Relaxed structures: Fm-3m Co2MnGa(100) on P4/nmm LaSF(101)

2 cells of Co2MnGa(100) on 1 of LaSF(101), with [011] along [010]; the film is strained by +0.9% and +0.2% in the plane and −0.6% along its normal. The learned potential PET-MAD placed the film on the substrate, for up to three pairs of terminations. DFT then relaxed up to 6 Å on each side of the interface, with the rest of the substrate held and the rest of the film rigid, and the same atoms of each slab alone.

The interface (20 Co, 12 F, 10 Ga, 12 La, 10 Mn and 12 S atoms), relaxed in r2SCAN+rVV10:
76
Lattice="4.0386 0 0 0 8.023 0 0 0 48" pbc="T T F"
S 2.026 1.739 6.922
F 2.014 5.128 7.381
La 0.004 3.432 8.053
La 2.018 7.359 8.398
F 4.035 6.023 8.964
S 4.038 0.999 9.704
S 2.02 3.841 10.309
F 2.02 6.922 10.877
La 0 5.497 11.654
La 2.02 1.307 11.829
F 0 7.914 12.626
S 0 2.993 13.156
S 2.019 5.829 13.841
F 2.019 0.908 14.37
La 0 7.556 15.171
La 2.019 3.299 15.314
F 0 1.924 16.115
S 0 5.026 16.645
S 2.019 7.862 17.33
F 2.019 2.941 17.86
La 0 1.566 18.661
La 2.019 5.332 18.804
F 0 3.957 19.605
S 0 7.059 20.135
S 2.019 1.872 20.82
F 2.019 4.974 21.35
La 0.002 3.604 22.152
La 2.02 7.356 22.289
F 0.003 5.978 23.093
S 4.032 1.069 23.55
S 2.024 3.906 24.378
F 2.042 6.937 24.922
La 1.996 1.353 25.709
La 0.031 5.617 25.71
F 0.016 0.004 26.331
S 3.911 2.861 27.39
Co 3.819 0.633 28.381
Co 1.876 2.76 28.402
Co 2.016 6.522 28.382
Co 3.662 4.818 28.451
Ga 1.839 0.676 29.826
Mn 3.861 2.666 29.916
Mn 3.926 6.726 29.935
Ga 1.75 4.653 29.951
Co 3.871 0.688 31.306
Co 1.845 2.655 31.307
Co 3.827 4.688 31.327
Co 1.877 6.693 31.314
Mn 1.848 0.667 32.717
Ga 3.863 2.679 32.734
Mn 1.832 4.684 32.725
Ga 3.876 6.7 32.731
Co 3.862 0.673 34.128
Co 1.842 2.679 34.128
Co 3.862 4.685 34.128
Co 1.842 6.69 34.128
Ga 1.842 0.673 35.534
Mn 3.862 2.679 35.534
Ga 1.842 4.685 35.534
Mn 3.862 6.69 35.534
Co 3.862 0.673 36.94
Co 1.842 2.679 36.94
Co 3.862 4.685 36.94
Co 1.842 6.69 36.94
Mn 1.842 0.673 38.346
Ga 3.862 2.679 38.346
Mn 1.842 4.685 38.346
Ga 3.862 6.69 38.346
Co 3.862 0.673 39.752
Co 1.842 2.679 39.752
Co 3.862 4.685 39.752
Co 1.842 6.69 39.752
Ga 1.842 0.673 41.159
Mn 3.862 2.679 41.159
Ga 1.842 4.685 41.159
Mn 3.862 6.69 41.159

The strained slab of Fm-3m Co2MnGa(100) alone (20 Co, 10 Ga and 10 Mn atoms), relaxed in r2SCAN+rVV10:
40
Lattice="4.0386 0 0 0 8.023 0 0 0 25.92" pbc="T T F"
Co 4.032 0.921 6.493
Co 2.013 2.926 6.494
Co 4.032 4.932 6.493
Co 2.013 6.938 6.494
Ga 2.013 0.92 8.013
Ga 2.013 4.932 8.013
Mn 4.032 2.926 8.052
Mn 4.032 6.938 8.052
Co 4.032 0.92 9.439
Co 2.013 2.926 9.439
Co 4.032 4.932 9.439
Co 2.013 6.938 9.439
Mn 2.013 0.92 10.84
Mn 2.013 4.932 10.84
Ga 4.032 2.926 10.854
Ga 4.032 6.938 10.854
Co 4.032 0.92 12.257
Co 2.013 2.926 12.257
Co 4.032 4.932 12.257
Co 2.013 6.938 12.257
Ga 2.013 0.92 13.663
Mn 4.032 2.926 13.663
Ga 2.013 4.932 13.663
Mn 4.032 6.938 13.663
Co 4.032 0.92 15.069
Co 2.013 2.926 15.069
Co 4.032 4.932 15.069
Co 2.013 6.938 15.069
Mn 2.013 0.92 16.475
Ga 4.032 2.926 16.475
Mn 2.013 4.932 16.475
Ga 4.032 6.938 16.475
Co 4.032 0.92 17.881
Co 2.013 2.926 17.881
Co 4.032 4.932 17.881
Co 2.013 6.938 17.881
Ga 2.013 0.92 19.287
Mn 4.032 2.926 19.287
Ga 2.013 4.932 19.287
Mn 4.032 6.938 19.287

The interface (20 Co, 12 F, 10 Ga, 12 La, 10 Mn and 12 S atoms), relaxed in r2SCAN+rVV10:
76
Lattice="4.0386 0 0 0 8.023 0 0 0 48" pbc="T T F"
S 2.026 1.739 6.693
F 2.014 5.128 7.152
La 0.004 3.432 7.823
La 2.018 7.359 8.169
F 4.035 6.023 8.735
S 4.038 0.999 9.474
S 2.02 3.841 10.08
F 2.02 6.922 10.647
La 0 5.497 11.425
La 2.02 1.307 11.6
F 0 7.914 12.396
S 0 2.993 12.926
S 2.019 5.829 13.611
F 2.019 0.908 14.141
La 0 7.556 14.942
La 2.019 3.299 15.085
F 0 1.924 15.886
S 0 5.026 16.416
S 2.019 7.862 17.101
F 2.019 2.941 17.631
La 0 1.566 18.432
La 2.019 5.332 18.575
F 0 3.957 19.376
S 0 7.059 19.905
S 2.019 1.872 20.59
F 2.019 4.974 21.12
La 0 3.592 21.921
La 2.019 7.357 22.071
F 0 6.006 22.886
S 0 1.025 23.411
S 2.019 3.937 24.037
F 2.018 6.941 24.795
La 4.038 5.617 25.419
La 2.019 1.379 25.582
F 4.037 7.899 26.451
S 4.038 3.09 26.555
Mn 4.035 7.704 28.694
Mn 4.035 3.618 28.785
Ga 2.016 5.631 28.812
Ga 2.016 1.666 28.996
Co 4.035 5.668 30.168
Co 2.016 7.652 30.197
Co 4.035 1.639 30.284
Co 2.016 3.662 30.26
Ga 4.035 3.674 31.645
Mn 2.016 5.667 31.623
Ga 4.035 7.646 31.635
Mn 2.016 1.636 31.672
Co 4.035 1.641 33.043
Co 2.016 3.653 33.042
Co 4.035 5.661 33.039
Co 2.016 7.658 33.041
Ga 2.016 1.643 34.451
Mn 4.035 3.649 34.451
Ga 2.016 5.655 34.451
Mn 4.035 7.66 34.451
Co 4.035 1.643 35.858
Co 2.016 3.649 35.858
Co 4.035 5.655 35.858
Co 2.016 7.66 35.858
Mn 2.016 1.643 37.264
Ga 4.035 3.649 37.264
Mn 2.016 5.655 37.264
Ga 4.035 7.66 37.264
Co 4.035 1.643 38.67
Co 2.016 3.649 38.67
Co 4.035 5.655 38.67
Co 2.016 7.66 38.67
Ga 2.016 1.643 40.076
Mn 4.035 3.649 40.076
Ga 2.016 5.655 40.076
Mn 4.035 7.66 40.076
Co 4.035 1.643 41.482
Co 2.016 3.649 41.482
Co 4.035 5.655 41.482
Co 2.016 7.66 41.482

The strained slab of Fm-3m Co2MnGa(100) alone (20 Co, 10 Ga and 10 Mn atoms), relaxed in r2SCAN+rVV10:
40
Lattice="4.0386 0 0 0 8.023 0 0 0 25.92" pbc="T T F"
Mn 4.032 3.577 6.593
Mn 4.032 7.588 6.593
Ga 2.013 1.571 6.714
Ga 2.013 5.583 6.714
Co 4.032 1.571 8.001
Co 2.013 3.577 8.003
Co 4.032 5.583 8.001
Co 2.013 7.589 8.003
Ga 4.032 3.577 9.444
Ga 4.032 7.589 9.444
Mn 2.013 1.571 9.455
Mn 2.013 5.583 9.455
Co 4.032 1.571 10.846
Co 2.013 3.577 10.846
Co 4.032 5.583 10.846
Co 2.013 7.588 10.846
Ga 2.013 1.571 12.257
Mn 4.032 3.577 12.257
Ga 2.013 5.583 12.257
Mn 4.032 7.588 12.257
Co 4.032 1.571 13.663
Co 2.013 3.577 13.663
Co 4.032 5.583 13.663
Co 2.013 7.588 13.663
Mn 2.013 1.571 15.069
Ga 4.032 3.577 15.069
Mn 2.013 5.583 15.069
Ga 4.032 7.588 15.069
Co 4.032 1.571 16.475
Co 2.013 3.577 16.475
Co 4.032 5.583 16.475
Co 2.013 7.588 16.475
Ga 2.013 1.571 17.881
Mn 4.032 3.577 17.881
Ga 2.013 5.583 17.881
Mn 4.032 7.588 17.881
Co 4.032 1.571 19.287
Co 2.013 3.577 19.287
Co 4.032 5.583 19.287
Co 2.013 7.588 19.287
